Relaxed surfaces of Na2Te2O7 (Imma)

Miller indices refer to the conventional cell with roughly a = 7.2 Å, b = 10.1 Å, c = 7.4 Å. A slab's termination, or an adsorbate's site, needn't be the most stable one. Unless it was free, the lattice is the bulk crystal's, which may come from another functional.

A (010) slab with Na2Te4O5 beyond the crystal's formula (Na20O68Te22), relaxed in r2SCAN:
110
Lattice="7.2508 0 0 0 14.9193 0 0 0 30.0064" pbc="T T F"
Te 7.11 11.664 7.676
O 5.758 10.55 8.441
O 6.791 13.24 8.526
O 1.405 11.189 8.621
O 4.731 7.955 8.917
Te 5.447 1.888 9.95
Te 1.914 9.392 9.882
Te 1.806 1.903 9.951
O 7.202 8.651 10.004
Te 5.403 9.298 9.952
O 3.625 2.634 10.231
O 3.722 10.235 10.208
O 0.004 1.209 10.332
Na 5.457 6.124 10.314
Na 1.714 12.94 10.272
Na 5.499 12.983 10.388
Na 1.918 5.802 10.526
O 1.423 3.444 11.033
O 5.835 3.444 11.002
O 2.216 0.405 11.061
O 5.042 0.412 11.094
O 5.919 10.777 11.156
O 2.228 8.009 11.285
O 1.505 10.684 11.257
O 0.003 5.542 11.634
O 5.171 8.178 11.552
O 3.608 13.224 11.675
O 3.73 5.925 11.813
O 0.058 12.87 11.81
Na 3.652 3.763 12.425
Te 7.229 3.864 12.385
Te 3.616 14.884 12.442
Na 0 0.067 12.465
Na 0.037 7.6 12.525
Na 3.65 11.134 12.476
Te 0.029 11.172 12.492
Te 3.643 7.596 12.593
O 7.216 2.204 13.136
O 3.61 1.637 13.171
O 0.009 9.594 13.404
O 5.722 4.371 13.548
O 3.547 9.173 13.513
O 1.49 4.315 13.601
O 1.543 11.683 13.729
O 5.73 11.703 13.703
O 2.129 14.421 13.671
O 5.109 14.423 13.675
O 2.105 7 13.767
O 5.105 7.075 13.878
Na 1.834 1.845 14.927
Na 5.442 1.829 14.958
O 3.625 4.924 14.968
Te 1.813 5.595 15.003
Te 5.438 5.595 15.003
O 0.001 6.266 15.039
Na 5.435 9.361 15.048
O 3.628 12.392 15.033
Te 1.813 13.054 15.003
Te 5.438 13.054 15.003
O 7.249 13.716 14.973
Na 1.792 9.344 15.08
O 5.772 4.114 16.128
O 1.52 4.19 16.24
O 1.497 11.688 16.336
O 5.767 11.686 16.332
O 2.083 14.426 16.277
O 5.147 14.406 16.303
O 2.135 6.875 16.406
O 0.079 2.017 16.493
O 5.154 6.818 16.458
O 3.617 1.596 16.602
O 0.016 9.552 16.835
O 3.66 8.985 16.87
Te 7.233 3.594 17.413
Te 3.597 0.017 17.514
Na 7.226 0.055 17.531
Na 3.588 3.589 17.482
Na 3.625 11.122 17.541
Te 3.647 7.325 17.622
Na 7.224 7.427 17.581
Te 0.009 11.225 17.564
O 7.147 5.265 18.193
O 3.567 13.239 18.196
O 0.017 12.885 18.331
O 3.622 5.647 18.373
O 5.705 3.011 18.454
O 2.12 0.506 18.749
O 1.397 3.181 18.721
O 4.958 0.413 18.851
O 1.409 10.785 18.945
O 5.834 10.778 18.913
O 2.202 7.746 18.973
O 5.041 7.745 19.004
Na 1.707 5.387 19.48
Na 5.377 13.126 19.618
Na 5.419 5.066 19.693
O 3.622 9.981 19.675
Na 1.911 13.169 19.734
O 7.155 0.954 19.799
O 0 8.555 19.776
O 3.674 2.538 20.002
Te 1.711 1.798 20.124
Te 5.473 1.892 20.055
Te 1.82 9.287 20.055
Te 5.429 9.302 20.057
O 6.146 3.234 21.09
O 2.221 0.001 21.386
O 4.086 12.868 21.481
O 5.118 0.639 21.565
Te 3.766 14.445 22.33

A (010) slab with Te4O7 beyond the crystal's formula (Na6O28Te10), relaxed in r2SCAN:
44
Lattice="7.2508 0 0 0 7.4597 0 0 0 24.9443" pbc="T T F"
Te 0 4.064 7.596
Te 3.625 7.126 7.596
O 2.159 0.572 8.393
O 5.091 0.572 8.393
O 1.466 3.158 8.393
O 5.785 3.158 8.393
O 0 5.577 8.574
O 3.625 5.613 8.574
O 0 1.183 9.883
Te 1.813 1.865 9.893
Te 5.438 1.865 9.893
O 3.625 2.547 9.883
Na 1.813 5.595 10.195
Na 5.438 5.595 10.195
O 2.156 0.448 11.174
O 5.094 0.448 11.174
O 1.469 3.282 11.174
O 5.782 3.282 11.174
O 0 5.408 11.747
O 3.625 5.781 11.747
Na 0 0 12.472
Te 3.625 0 12.472
Te 0 3.73 12.472
Na 3.625 3.73 12.472
O 3.625 1.679 13.198
O 0 2.051 13.198
O 1.469 4.178 13.77
O 5.782 4.178 13.77
O 2.156 7.012 13.77
O 5.094 7.012 13.77
Na 1.813 1.865 14.75
Na 5.438 1.865 14.75
O 3.625 4.913 15.062
Te 1.813 5.595 15.051
Te 5.438 5.595 15.051
O 0 6.276 15.062
O 3.625 1.847 16.37
O 0 1.883 16.37
O 1.466 4.302 16.552
O 5.785 4.302 16.552
O 2.159 6.887 16.552
O 5.091 6.887 16.552
Te 3.625 0.334 17.348
Te 0 3.396 17.348

A (010) slab with Te4O5 beyond the crystal's formula (Na18O68Te22, net moment 2 μB), relaxed in r2SCAN:
108
Lattice="10.4029 0 0 0.2953 10.3987 0 0 0 30.0064" pbc="T T F"
Te 8.192 8.162 7.683
O 8.689 6.496 8.439
O 6.485 8.521 8.43
O 9.251 9.244 8.683
O 3.981 7.358 8.849
O 6.186 6.059 9.847
Te 0.117 2.521 9.907
Te 5.353 7.826 9.945
O 9.751 4.46 9.957
Te 7.991 5.249 9.97
Te 2.977 10.384 9.961
Na 3.144 5.452 10.205
O 0.838 0.746 10.276
Na 10.603 7.907 10.325
O 4.819 9.633 10.281
Na 8.068 10.354 10.398
O 9.105 1.928 11.013
O 3.392 1.298 11.124
O 1.348 3.363 11.083
O 6.821 8.432 11.084
O 2.232 9.073 11.11
O 8.752 6.443 11.225
O 7.178 4.072 11.281
O 4.412 7.086 11.483
O 3.849 3.871 11.685
O 1.745 6.611 11.65
O 6.682 1.444 11.763
O 9.266 8.959 11.82
Te 2.726 2.662 12.424
Na 0.187 5.185 12.41
Na 0.074 0.033 12.492
Na 5.139 0.03 12.454
Te 7.845 2.636 12.461
Na 5.41 5.18 12.532
Te 2.883 7.769 12.513
Te 8.024 7.808 12.505
O 1.55 1.517 13.226
O 9.112 3.713 13.216
O 6.853 6.67 13.309
O 3.926 9.009 13.359
O 4.141 1.924 13.626
O 1.364 8.47 13.625
O 7.31 9.276 13.644
O 8.602 1.204 13.689
O 1.992 4.052 13.694
O 6.534 3.367 13.778
O 3.505 6.395 13.79
O 9.397 7.033 13.758
Na 2.583 0.008 15.017
Te 7.817 0.019 14.961
O 6.064 0.843 14.996
Na 0.074 2.6 15.003
Te 5.275 2.6 15.003
O 4.486 4.356 15.011
Te 2.734 5.18 15.046
Na 7.968 5.192 14.99
O 0.999 6.03 15.043
Te 0.221 7.799 15.003
Na 5.423 7.799 15.003
O 9.847 9.568 14.963
O 4.016 1.832 16.228
O 1.449 8.565 16.249
O 7.341 9.203 16.216
O 8.559 1.147 16.313
O 1.949 3.995 16.317
O 6.41 3.275 16.38
O 3.536 6.322 16.363
O 9.482 7.128 16.381
O 6.92 6.589 16.647
O 3.993 8.928 16.697
O 1.438 1.486 16.79
O 9 3.682 16.78
Na 5.14 0.019 17.474
Te 2.705 2.563 17.546
Na 10.476 5.166 17.515
Te 2.822 7.79 17.501
Te 7.963 7.829 17.493
Na 10.364 0.014 17.597
Te 7.825 2.537 17.582
Na 5.412 5.169 17.552
O 3.868 3.756 18.243
O 1.58 6.64 18.187
O 6.702 1.329 18.321
O 9.1 8.987 18.356
O 6.434 8.512 18.524
O 3.373 1.127 18.725
O 2.094 9.155 18.782
O 9.202 1.836 18.923
O 7.159 3.901 18.882
O 8.614 6.525 18.896
O 4.025 7.166 18.923
O 1.445 3.272 18.994
Na 2.778 5.244 19.608
O 9.713 4.454 19.73
O 6.027 5.965 19.725
Na 0.243 7.691 19.682
Na 7.702 10.146 19.801
O 0.8 0.739 20.05
Te 7.869 5.214 20.045
Te 2.855 10.349 20.036
Te 10.434 2.678 20.1
Te 5.493 7.773 20.062
O 4.66 9.539 20.159
O 6.864 8.241 21.158
O 1.595 6.354 21.323
O 4.361 7.077 21.577
O 2.157 9.102 21.568
Te 2.654 7.436 22.323

A (010) slab with Te2O2 beyond the crystal's formula (Na20O72Te22), relaxed in r2SCAN:
114
Lattice="7.4597 0 0 0 14.5016 0 0 0 31.657" pbc="T T F"
O 2.461 14.485 7.218
O 5.502 -0.001 8.023
Na 0.334 0.002 8.326
Te 3.761 -0.001 8.445
O 0.795 2.2 9.36
O 0.854 12.23 9.376
O 3.589 1.474 9.576
O 3.616 13.009 9.566
O 1.408 14.487 10.587
Te 1.861 9.073 10.724
Te 1.88 1.87 10.775
Te 1.802 5.418 10.77
Te 1.933 12.623 10.781
O 2.659 3.58 10.983
O 1.078 7.282 11.007
O 2.724 10.912 11.046
Na 5.561 1.941 11.069
Na 5.594 12.756 11.127
Na 5.633 9.05 11.334
O 3.243 5.79 11.948
O 3.331 8.639 11.851
O 0.423 9.577 11.859
O 0.432 4.978 11.981
O 3.198 1.482 12.141
O 0.488 2.051 12.105
O 0.519 12.464 12.106
O 3.24 13.076 12.125
O 5.379 0.067 12.532
O 5.412 7.213 12.53
O 5.808 10.977 12.51
O 5.786 3.505 12.634
Na 3.686 3.665 13.227
Na 0.027 7.107 13.235
Te 3.724 0.042 13.346
Te 7.45 3.555 13.331
Te 3.754 7.198 13.251
Na 3.709 10.93 13.304
Te 0.012 10.957 13.288
Na 0.029 0.037 13.4
O 2.107 7.266 14.031
O 1.633 3.639 14.125
O 1.643 10.838 14.086
O 2.119 0.004 14.224
O 4.233 8.774 14.42
O 6.933 9.389 14.422
O 6.953 5.096 14.537
O 4.214 5.718 14.514
O 4.285 13.01 14.502
O 4.256 1.507 14.602
O 7.006 2.107 14.645
O 6.995 12.403 14.553
O 6.255 7.253 15.741
Te 5.582 9.062 15.745
Na 1.865 5.438 15.829
Te 5.595 5.438 15.829
Na 1.853 9.047 15.782
O 4.925 10.885 15.761
Na 1.865 12.689 15.829
Te 5.595 12.689 15.829
Na 1.877 1.829 15.875
Te 5.607 1.814 15.912
O 4.935 3.623 15.916
O 6.265 14.493 15.896
O 4.183 8.77 17.012
O 6.976 5.158 17.143
O 4.236 5.78 17.12
O 6.934 9.37 17.055
O 4.195 12.975 17.104
O 4.256 1.488 17.235
O 6.956 2.103 17.237
O 6.905 12.368 17.156
O 1.611 10.872 17.433
O 2.097 7.237 17.532
O 2.087 0.039 17.571
O 1.623 3.61 17.626
Te 3.739 7.321 18.326
Te 0.006 10.834 18.311
Na 3.701 10.84 18.257
Te 7.436 3.678 18.406
Na 3.703 3.769 18.422
Na 0.044 7.211 18.43
Na 0.021 14.448 18.353
Te 3.718 14.421 18.369
O 5.403 7.371 19.023
O 5.777 3.663 19.127
O 5.81 10.809 19.125
O 5.382 14.401 19.147
O 0.532 9.394 19.516
O 0.49 12.302 19.532
O 3.242 8.825 19.552
O 3.211 12.914 19.551
O 0.487 5.086 19.709
O 3.297 5.898 19.676
O 3.307 1.299 19.798
O 0.399 2.237 19.806
Na 5.557 1.826 20.323
Na 5.595 12.622 20.53
Na 5.629 8.935 20.588
O 1.006 14.465 20.611
O 2.652 3.594 20.65
O 1.071 7.296 20.674
Te 1.869 1.803 20.933
Te 1.928 5.458 20.887
Te 1.849 9.006 20.882
Te 1.797 12.755 20.876
O 2.322 10.891 21.07
O 0.141 9.402 22.081
O 0.114 12.369 22.091
O 2.935 8.677 22.297
O 2.876 13.148 22.281
Te 7.428 10.877 23.212
Na 3.395 10.875 23.331
O 5.687 10.877 23.634
O 1.269 10.893 24.439

A (010) slab with Te2O2 beyond the crystal's formula (Na8O30Te10), relaxed in r2SCAN:
48
Lattice="7.2508 0 0 0 7.4597 0 0 0 24.9443" pbc="T T F"
Te 5.438 1.865 7.42
Te 1.813 1.865 7.468
O 7.238 1.104 7.693
O 3.638 2.625 7.693
Na 5.438 5.595 7.978
O 5.013 0.389 8.549
O 5.863 3.34 8.549
O 2.196 0.435 8.643
O 1.43 3.295 8.643
O 7.236 5.435 9.247
O 3.64 5.755 9.247
Na 0.069 0.051 9.891
Na 3.557 3.678 9.891
Te 0.016 3.77 9.95
Te 3.609 7.42 9.95
O 3.646 1.615 10.72
O 7.23 2.115 10.72
O 1.517 4.217 11.177
O 5.731 4.22 11.171
O 2.108 6.972 11.177
O 5.145 6.97 11.171
Na 1.813 1.865 12.472
Na 5.438 1.865 12.472
O 3.62 4.945 12.472
Te 1.813 5.595 12.472
Te 5.438 5.595 12.472
O 0.005 6.245 12.472
O 1.517 4.217 13.767
O 5.731 4.22 13.773
O 2.108 6.972 13.767
O 5.145 6.97 13.773
O 3.646 1.615 14.225
O 7.23 2.115 14.225
Te 0.016 3.77 14.994
Te 3.609 7.42 14.994
Na 0.069 0.051 15.053
Na 3.557 3.678 15.053
O 7.236 5.435 15.697
O 3.64 5.755 15.697
O 2.196 0.435 16.301
O 1.43 3.295 16.301
O 5.013 0.389 16.396
O 5.863 3.34 16.396
Na 5.438 5.595 16.966
O 7.238 1.104 17.251
O 3.638 2.625 17.251
Te 1.813 1.865 17.477
Te 5.438 1.865 17.524

A (010) slab with Te4 beyond the crystal's formula (Na16O56Te20), relaxed in r2SCAN:
92
Lattice="7.2508 0 0 0 14.9193 0 0 0 24.9443" pbc="T T F"
Te 1.797 1.823 7.37
Te 5.454 1.823 7.37
Te 1.829 9.366 7.37
Te 5.422 9.366 7.37
O 3.625 2.498 7.616
O 0 8.692 7.616
O 0 0.981 7.661
O 3.625 10.208 7.661
Na 1.813 13.054 8.041
Na 5.438 13.054 8.041
O 1.424 3.288 8.46
O 5.827 3.288 8.46
O 2.201 7.901 8.46
O 5.05 7.901 8.46
O 2.221 0.357 8.573
O 5.03 0.357 8.573
O 1.405 10.833 8.573
O 5.846 10.833 8.573
O 0 12.914 9.273
O 3.625 13.195 9.273
Na 3.625 3.683 9.732
Na 0 7.507 9.732
Te 0 3.845 9.919
Te 3.625 7.344 9.919
Te 0 11.202 9.947
Te 3.625 14.907 9.947
Na 0 0.129 9.973
Na 3.625 11.061 9.973
O 3.625 1.644 10.692
O 0 2.197 10.701
O 3.625 8.993 10.701
O 0 9.545 10.692
O 1.661 4.23 11.147
O 5.59 4.23 11.147
O 1.964 6.959 11.147
O 5.286 6.959 11.147
O 1.509 11.684 11.166
O 5.742 11.684 11.166
O 2.117 14.425 11.166
O 5.134 14.425 11.166
Na 1.804 2.067 12.472
Na 5.447 2.067 12.472
O 3.625 5.116 12.472
Te 1.813 5.595 12.472
Te 5.438 5.595 12.472
O 0 6.074 12.472
Na 1.821 9.123 12.472
Na 5.43 9.123 12.472
O 3.625 12.393 12.472
Te 1.813 13.054 12.472
Te 5.438 13.054 12.472
O 0 13.715 12.472
O 1.661 4.23 13.797
O 5.59 4.23 13.797
O 1.964 6.959 13.797
O 5.286 6.959 13.797
O 1.509 11.684 13.778
O 5.742 11.684 13.778
O 2.117 14.425 13.778
O 5.134 14.425 13.778
O 0 2.197 14.243
O 3.625 8.993 14.243
O 3.625 1.644 14.252
O 0 9.545 14.252
Na 0 0.129 14.971
Te 0 3.845 15.025
Te 3.625 7.344 15.025
Na 3.625 11.061 14.971
Te 0 11.202 14.997
Te 3.625 14.907 14.997
Na 3.625 3.683 15.212
Na 0 7.507 15.212
O 0 12.914 15.671
O 3.625 13.195 15.671
O 2.221 0.357 16.371
O 5.03 0.357 16.371
O 1.405 10.833 16.371
O 5.846 10.833 16.371
O 1.424 3.288 16.485
O 5.827 3.288 16.485
O 2.201 7.901 16.485
O 5.05 7.901 16.485
Na 1.813 13.054 16.903
Na 5.438 13.054 16.903
O 0 0.981 17.284
O 3.625 2.498 17.328
O 0 8.692 17.328
O 3.625 10.208 17.284
Te 1.797 1.823 17.574
Te 5.454 1.823 17.574
Te 1.829 9.366 17.574
Te 5.422 9.366 17.574
